Relaxed surfaces of HgMg4S5 (Cmc21)

Miller indices refer to the conventional cell with roughly a = 20.2 Å, b = 7.0 Å, c = 6.5 Å. A slab's termination, or an adsorbate's site, needn't be the most stable one. Unless it was free, the lattice is the bulk crystal's, which may come from another functional.

A (100) slab (4 Hg, 16 Mg and 20 S atoms), relaxed in r2SCAN+rVV10 with the first 16 atoms held:
40
Lattice="6.5274 0 0 0 6.9839 0 0 0 32.4425" pbc="T T F"
S 4.089 1.122 13.068
Mg 0.001 1.171 13.127
Mg 3.265 5.813 13.127
S 0.826 5.862 13.068
S 0.697 2.246 15.19
Hg 3.261 2.276 15.19
S 3.961 4.738 15.19
Hg 6.524 4.708 15.19
S 4.089 1.122 17.312
Mg 0.001 1.171 17.253
Mg 3.265 5.813 17.253
S 0.826 5.862 17.312
S 0.809 2.345 19.234
S 4.073 4.639 19.234
Mg 3.262 2.336 19.257
Mg 6.525 4.648 19.257
S 0.734 2.249 7.054
S 3.998 4.735 7.054
Mg 3.023 2.628 7.489
Mg 6.287 4.356 7.489
Mg 6.526 1.148 9.071
S 4.047 1.181 9.135
S 0.783 5.803 9.135
Mg 3.262 5.835 9.071
S 0.786 2.326 11.115
Mg 3.245 2.345 11.143
Mg 6.509 4.639 11.143
S 4.049 4.658 11.115
Mg 6.521 1.141 21.204
Mg 3.257 5.843 21.204
S 4.056 1.18 21.271
S 0.792 5.804 21.271
S 0.785 2.273 23.207
S 4.048 4.711 23.207
Mg 3.236 2.413 23.253
Mg 6.499 4.571 23.253
Hg 6.125 0.652 24.892
Hg 2.861 6.332 24.892
S 3.904 1.48 25.412
S 0.64 5.504 25.412

A (010) slab (6 Hg, 24 Mg and 30 S atoms), relaxed in r2SCAN+rVV10:
60
Lattice="6.5274 0 0 0 20.1853 0 0 0 22.5521" pbc="T T F"
S 4.072 7.891 6.922
S 4.072 12.294 6.922
S 3.862 0 7.031
S 4.041 4.021 7.098
S 4.041 16.164 7.098
Mg 6.279 4.035 7.728
Mg 6.28 8.051 7.686
Mg 6.28 12.135 7.686
Mg 6.279 16.151 7.728
Hg 6.117 0 7.819
Hg 3.478 10.093 7.849
Mg 3.333 2.03 8.236
Mg 3.333 18.156 8.236
Mg 3.333 6.009 8.251
S 0.829 10.093 8.269
Mg 3.333 14.176 8.251
S 0.88 2.062 8.503
S 0.855 6.052 8.458
S 0.855 14.133 8.458
S 0.88 18.123 8.503
S 4.177 2.081 10.587
S 4.16 6.059 10.608
S 4.025 10.093 10.561
S 4.16 14.126 10.608
S 4.177 18.104 10.587
Mg 0.091 2.013 10.842
Mg 0.086 6.038 10.811
Hg 0.028 10.093 10.783
Mg 0.086 14.147 10.811
Mg 0.091 18.172 10.842
Mg 3.35 4.054 11.741
Mg 3.355 8.079 11.71
Mg 3.355 12.106 11.71
Mg 3.35 16.131 11.741
Hg 3.291 0 11.769
S 0.896 4.034 11.944
S 0.896 16.152 11.944
S 0.761 0 11.991
S 0.913 8.011 11.965
S 0.913 12.174 11.965
S 4.144 8.03 14.049
S 4.144 12.155 14.049
S 4.118 4.041 14.094
S 4.118 16.145 14.094
S 4.092 0 14.283
Mg 0.069 4.084 14.301
Mg 0.069 8.063 14.316
Mg 0.069 12.122 14.316
Mg 0.069 16.102 14.301
Hg 0.214 0 14.703
Hg 2.853 10.093 14.733
Mg 3.015 6.058 14.824
Mg 3.015 14.127 14.824
Mg 3.017 2.042 14.866
Mg 3.017 18.143 14.866
S 0.778 6.072 15.454
S 0.598 10.093 15.521
S 0.778 14.114 15.454
S 0.808 2.202 15.63
S 0.808 17.984 15.63

A (110) slab (4 Hg, 16 Mg and 20 S atoms), relaxed in r2SCAN+rVV10 with the first 16 atoms held:
40
Lattice="6.5274 0 0 0 10.6797 0 0 0 26.6097" pbc="T T F"
S 4.089 9.041 11.065
Mg 0.001 9.113 11.092
S 0.697 0.734 11.433
Hg 3.261 0.744 11.462
S 4.073 5.339 12.372
Mg 6.525 5.364 12.374
S 0.809 7.624 12.85
Mg 3.262 7.599 12.848
S 3.961 1.549 13.788
Hg 6.524 1.539 13.76
Mg 3.265 3.85 14.13
S 0.826 3.922 14.157
S 4.073 8.374 15.017
Mg 6.525 8.356 15.033
S 0.826 10.591 15.544
Mg 3.265 10.631 15.479
S 3.857 9.783 7.03
S 0.799 1.814 7.491
Hg 6.114 10.403 7.587
Mg 3.008 1.121 7.918
S 4.021 6.025 8.316
Mg 6.294 6.262 8.794
Mg 3.278 8.25 8.831
S 0.808 8.411 8.889
Mg 0.022 2.366 9.722
S 4.094 2.365 9.672
Mg 3.288 4.656 10.131
S 0.82 4.619 10.209
S 4.095 4.632 16.275
Mg 0.011 4.55 16.401
S 0.802 6.85 16.791
Mg 3.273 6.874 16.833
Hg 2.868 2.883 17.583
S 4.093 0.673 17.673
Mg 0.041 0.793 17.763
S 0.571 3.105 18.245
Mg 6.302 7.98 18.67
S 4.014 7.525 19.027
Mg 3.015 9.659 19.034
S 0.737 9.959 19.514

A (510) slab (6 Hg, 24 Mg and 30 S atoms), relaxed in r2SCAN+rVV10:
60
Lattice="6.5274 0 0 0 20.167 0 0 0 22.6126" pbc="T T F"
S 0.806 2.155 6.932
S 0.624 18.05 6.935
S 0.785 6.097 7.11
S 0.786 10.117 7.117
S 0.78 14.123 7.126
Mg 3.003 2.039 7.717
Mg 3.02 6.078 7.738
Mg 3.025 10.095 7.741
Mg 3.022 14.106 7.733
Hg 2.866 18.14 7.792
Hg 0.133 0.068 8.07
Mg 0.066 4.084 8.192
Mg 0.082 8.103 8.224
Mg 0.092 12.115 8.264
Mg 0.07 16.099 8.284
S 4.135 4.05 8.354
S 4.065 0.047 8.512
S 4.13 8.082 8.468
S 4.128 12.103 8.474
S 4.142 16.076 8.527
S 0.783 3.955 10.578
S 0.912 8.172 10.584
S 0.896 12.139 10.641
S 0.895 16.159 10.64
S 0.899 20.154 10.677
Mg 3.353 8.132 10.819
Mg 3.349 12.112 10.835
Hg 3.343 4.013 10.875
Mg 3.35 16.126 10.859
Mg 3.336 20.132 10.858
Hg 0.079 6.089 11.738
Mg 0.089 1.97 11.793
Mg 0.072 10.137 11.755
Mg 0.086 14.143 11.754
Mg 0.085 18.156 11.778
S 4.163 10.115 11.936
S 4.176 1.93 12.029
S 4.046 6.147 12.035
S 4.159 14.11 11.973
S 4.16 18.13 11.971
S 0.866 2.02 14.145
S 0.801 10.055 14.1
S 0.878 14.193 14.086
S 0.865 18.166 14.139
S 0.871 6.051 14.259
Mg 3.334 14.17 14.329
Mg 3.356 18.154 14.349
Mg 3.346 1.999 14.389
Mg 3.33 6.018 14.42
Hg 3.397 10.034 14.543
Hg 6.129 12.129 14.821
Mg 6.289 0.006 14.872
Mg 6.283 4.024 14.874
Mg 6.266 8.063 14.896
Mg 6.286 16.163 14.88
S 4.048 4.005 15.503
S 4.044 16.146 15.487
S 4.049 20.152 15.496
S 4.07 7.947 15.681
S 3.888 12.219 15.678

A (100) slab (4 Hg, 16 Mg and 20 S atoms), relaxed in r2SCAN+rVV10:
40
Lattice="6.5274 0 0 0 6.9839 0 0 0 32.5477" pbc="T T F"
S 0.786 2.249 7.076
S 4.049 4.735 7.076
Mg 3.06 2.646 7.533
Mg 6.324 4.338 7.533
Mg 0.04 1.142 9.073
S 4.113 1.16 9.111
S 0.85 5.824 9.111
Mg 3.304 5.842 9.073
S 0.716 2.22 11.185
S 3.98 4.764 11.185
Hg 3.281 2.304 11.262
Hg 0.017 4.68 11.262
Mg 0.033 1.17 13.267
Mg 3.297 5.813 13.267
S 4.118 1.127 13.353
S 0.855 5.857 13.353
S 0.836 2.34 15.26
Mg 3.29 2.339 15.302
Mg 0.026 4.645 15.302
S 4.1 4.644 15.26
Mg 0.026 1.153 17.245
Mg 3.29 5.83 17.245
S 4.1 1.152 17.287
S 0.836 5.832 17.287
S 0.855 2.365 19.194
S 4.118 4.618 19.194
Mg 3.297 2.322 19.28
Mg 0.033 4.662 19.28
Hg 0.017 1.188 21.286
Hg 3.281 5.796 21.286
S 3.98 1.272 21.362
S 0.716 5.711 21.362
S 0.85 2.332 23.436
S 4.113 4.652 23.436
Mg 3.304 2.35 23.474
Mg 0.04 4.634 23.474
Mg 6.324 0.846 25.015
Mg 3.06 6.138 25.015
S 4.049 1.243 25.472
S 0.786 5.741 25.472

A (100) slab (6 Hg, 24 Mg and 30 S atoms), relaxed in r2SCAN+rVV10 with the first 20 atoms held:
60
Lattice="6.5274 0 0 0 6.9839 0 0 0 42.5351" pbc="T T F"
S 4.089 1.122 17.312
Mg 0.001 1.171 17.253
Mg 3.265 5.813 17.253
S 0.826 5.862 17.312
S 0.809 2.345 19.234
S 4.073 4.639 19.234
Mg 3.262 2.336 19.257
Mg 6.525 4.648 19.257
S 4.073 1.147 21.238
Mg 6.525 1.156 21.215
S 0.809 5.837 21.238
Mg 3.262 5.828 21.215
Mg 3.265 2.321 23.22
S 0.826 2.37 23.16
S 4.089 4.614 23.16
Mg 0.001 4.663 23.22
S 3.961 1.246 25.282
Hg 6.524 1.216 25.282
S 0.697 5.738 25.282
Hg 3.261 5.768 25.282
S 0.743 2.25 7.045
S 4.006 4.734 7.045
Mg 3.03 2.63 7.487
Mg 6.293 4.354 7.487
Mg 0.006 1.149 9.059
S 4.054 1.18 9.131
S 0.791 5.804 9.131
Mg 3.269 5.835 9.059
S 0.794 2.329 11.1
Mg 3.255 2.34 11.143
Mg 6.518 4.644 11.143
S 4.058 4.655 11.1
S 4.088 1.126 13.077
Mg 0.004 1.172 13.103
Mg 3.267 5.812 13.103
S 0.824 5.858 13.077
S 0.693 2.242 15.18
Hg 3.257 2.282 15.198
S 3.957 4.742 15.18
Hg 6.52 4.702 15.198
Mg 3.262 2.325 27.346
Mg 6.525 4.659 27.346
S 0.82 2.362 27.414
S 4.084 4.621 27.414
S 4.069 1.157 29.332
S 0.806 5.827 29.332
Mg 6.525 1.151 29.371
Mg 3.261 5.832 29.371
Mg 3.259 2.352 31.307
Mg 6.522 4.632 31.307
S 0.794 2.311 31.379
S 4.057 4.673 31.379
S 4.052 1.219 33.312
S 0.789 5.765 33.312
Mg 6.503 1.079 33.362
Mg 3.239 5.905 33.362
Hg 2.866 2.838 35
Hg 6.129 4.146 35
S 0.642 2.013 35.521
S 3.906 4.971 35.521
